Relaxed surfaces of Pr2Ti2O7 (Fd-3m)

Miller indices refer to the conventional cell with roughly a = 10.4 Å. A slab's termination, or an adsorbate's site, needn't be the most stable one. Unless it was free, the lattice is the bulk crystal's, which may come from another functional.

A (110) slab (42 O, 12 Pr and 12 Ti atoms), relaxed in r2SCAN with the first 26 atoms held:
66
Lattice="7.3405 0 0 0 10.381 0 0 0 27.3316" pbc="T T F"
Ti 1.835 2.595 11.831
Pr 5.505 2.595 11.831
Pr 1.835 7.786 11.831
Ti 5.505 7.786 11.831
O 0.38 1.298 12.211
O 3.29 1.298 12.211
O 4.051 9.083 12.211
O 6.96 9.083 12.211
Ti 0 0 13.666
Ti 3.67 0 13.666
O 5.505 0.76 13.666
O 1.835 3.355 13.666
O 5.505 3.893 13.666
Pr 0 5.19 13.666
Pr 3.67 5.19 13.666
O 1.835 6.488 13.666
O 5.505 7.026 13.666
O 1.835 9.621 13.666
O 0.38 1.298 15.12
O 3.29 1.298 15.12
O 4.051 9.083 15.12
O 6.96 9.083 15.12
Ti 1.835 2.595 15.501
Pr 5.505 2.595 15.501
Pr 1.835 7.786 15.501
Ti 5.505 7.786 15.501
O 4.018 8.806 7.894
O 6.993 8.806 7.894
Pr 1.835 7.408 8.184
Ti 5.505 7.878 8.353
O 4.041 6.267 8.611
O 6.97 6.267 8.611
O 1.835 8.882 9.836
O 5.505 1.286 9.921
Pr 0.027 0.056 10.014
Pr 3.643 0.056 10.014
O 1.835 5.858 10.019
O 1.835 1.61 10.071
O 5.505 8.501 10.091
O 5.505 4.537 10.203
Ti 3.779 5.318 10.156
Ti 7.232 5.318 10.156
O 0.392 3.888 11.44
O 3.279 3.888 11.44
O 4.015 6.522 11.53
O 6.996 6.522 11.53
O 4.015 6.522 15.801
O 6.996 6.522 15.801
O 0.392 3.888 15.892
O 3.279 3.888 15.892
O 5.505 4.537 17.129
Ti 3.779 5.318 17.176
Ti 7.232 5.318 17.176
O 5.505 8.501 17.24
Pr 0.027 0.056 17.318
Pr 3.643 0.056 17.318
O 1.835 1.61 17.26
O 1.835 5.858 17.313
O 5.505 1.286 17.411
O 1.835 8.882 17.496
O 4.041 6.267 18.721
O 6.97 6.267 18.721
Ti 5.505 7.878 18.979
Pr 1.835 7.408 19.147
O 4.018 8.806 19.437
O 6.993 8.806 19.437

A (331) slab (70 O, 20 Pr and 20 Ti atoms), relaxed in r2SCAN with the first 44 atoms held:
110
Lattice="7.3405 0 0 3.6702 15.9982 0 0 0 27.3662" pbc="T T F"
O 1.835 6.633 11.599
Ti 3.67 5.894 11.773
Ti 7.34 5.894 11.773
Pr 5.505 13.893 11.773
Ti 9.176 13.893 11.773
O 5.505 5.155 11.948
O 3.29 12.717 12.441
O 7.721 12.717 12.441
O 1.835 2.629 12.543
O 5.505 2.105 12.667
O 4.051 7.491 12.892
O 6.96 7.491 12.892
Pr 3.67 0.842 12.964
Pr 7.34 0.842 12.964
Ti 5.505 8.841 12.964
Pr 9.176 8.841 12.964
O 4.051 10.191 13.037
O 6.96 10.191 13.037
O 5.505 15.577 13.262
O 9.176 15.053 13.385
O 3.29 4.965 13.487
O 7.721 4.965 13.487
O 5.505 12.527 13.981
Ti 1.835 3.789 14.155
Pr 5.505 3.789 14.155
Ti 3.67 11.788 14.155
Ti 7.34 11.788 14.155
O 9.176 11.049 14.329
O 3.29 2.613 14.823
O 7.721 2.613 14.823
O 5.505 8.523 14.925
O 1.835 7.999 15.048
Pr 3.67 6.736 15.346
Pr 7.34 6.736 15.346
O 3.29 13.385 15.273
O 7.721 13.385 15.273
Pr 5.505 14.735 15.346
Ti 9.176 14.735 15.346
O 4.051 0.087 15.418
O 6.96 0.087 15.418
O 5.505 5.473 15.644
O 1.835 4.949 15.767
O 4.051 10.859 15.869
O 6.96 10.859 15.869
O 1.835 6.334 7.762
O 5.505 6.718 7.909
O 3.312 12.139 8.11
O 7.698 12.139 8.11
Pr 5.505 13.512 8.084
O 7.687 14.736 8.236
O 10.664 14.736 8.236
O 5.505 3.732 8.325
Pr 3.696 5.153 8.379
Pr 7.314 5.153 8.379
Ti 9.176 13.159 8.366
O 1.835 3.422 8.632
O 3.975 9.063 8.85
O 7.035 9.063 8.85
Ti 5.505 8.012 9.209
Pr 1.835 7.934 9.357
O 5.505 0.646 9.486
O 5.505 15.318 9.633
Ti 7.43 15.934 9.608
Ti 10.921 15.934 9.608
O 5.505 12.406 10.038
O 4.037 6.761 10.141
O 6.974 6.761 10.141
O 9.176 12.861 10.2
Pr 3.736 10.867 10.265
Pr 7.275 10.867 10.265
Pr 5.505 2.894 10.397
Ti 1.835 3.022 10.367
O 0.396 1.592 10.451
O 3.275 1.592 10.451
O 3.312 4.276 10.673
O 7.698 4.276 10.673
O 9.176 9.769 10.873
O 5.505 9.253 11.073
O 7.682 15.064 11.229
O 10.669 15.064 11.229
O 5.505 2.493 16.376
Pr 9.176 9.881 16.444
Ti 3.697 1.609 16.506
Ti 7.314 1.609 16.506
Ti 5.505 9.925 16.515
O 1.835 0.978 16.718
O 3.882 8.529 17.275
O 7.128 8.529 17.275
O 9.176 14.327 17.266
Ti 1.835 4.473 17.49
O 3.252 3.357 17.649
O 7.758 3.357 17.649
O 5.505 14.115 17.563
Pr 5.505 4.342 17.725
Pr 3.658 12.684 17.816
Pr 7.352 12.684 17.816
O 3.398 5.92 17.912
O 7.613 5.92 17.912
O 5.505 11.033 18.037
O 9.176 11.379 18.147
O 4.102 0.807 18.157
O 6.909 0.807 18.157
Ti 3.663 7.513 18.708
Ti 7.348 7.513 18.708
Ti 9.176 15.381 18.757
Pr 5.505 15.915 18.838
O 1.835 7.83 19.242
O 5.505 7.315 19.307
O 3.338 14.534 19.445
O 7.673 14.534 19.445

A (111) slab (28 O, 8 Pr and 8 Ti atoms), relaxed in r2SCAN with the first 18 atoms held:
44
Lattice="7.3405 0 0 -3.6702 6.357 0 0 0 26.0486" pbc="T T F"
Pr 1.835 1.06 11.215
Ti 5.505 1.06 11.215
Pr 0 4.238 11.215
Pr 3.67 4.238 11.215
O 1.835 3.179 11.964
O 4.051 0.22 12.275
O 6.96 0.22 12.275
O 5.505 2.739 12.275
O 1.835 0.62 13.773
O -0.38 4.458 13.773
O 4.051 4.458 13.773
Ti 0 0 14.212
Ti 3.67 0 14.212
Ti -1.835 3.179 14.212
Pr 1.835 3.179 14.212
O -0.38 1.899 14.651
O 4.051 1.899 14.651
O 1.835 5.737 14.651
O 4.086 0.24 7.721
O 6.925 0.24 7.721
O 5.505 2.699 7.721
Pr -1.835 5.298 7.88
O 1.835 1.557 8.228
O 0.431 3.989 8.228
O 3.24 3.989 8.228
Ti -0.07 2.079 8.277
Ti 3.74 2.079 8.277
Ti 1.835 5.378 8.277
O -0.31 1.94 10.068
O 3.98 1.94 10.068
O -1.835 5.298 10.083
O 1.835 5.656 10.068
O -1.835 3.614 15.969
O -3.293 6.139 15.969
O -0.377 6.139 15.969
O 1.835 3.179 16.392
Pr -0.033 2.1 17.21
Pr 3.703 2.1 17.21
Pr 1.835 5.335 17.21
Ti -1.835 5.298 17.362
O 1.835 0.695 18.02
O -0.316 4.42 18.02
O 3.986 4.42 18.02
O 5.505 1.06 18.063
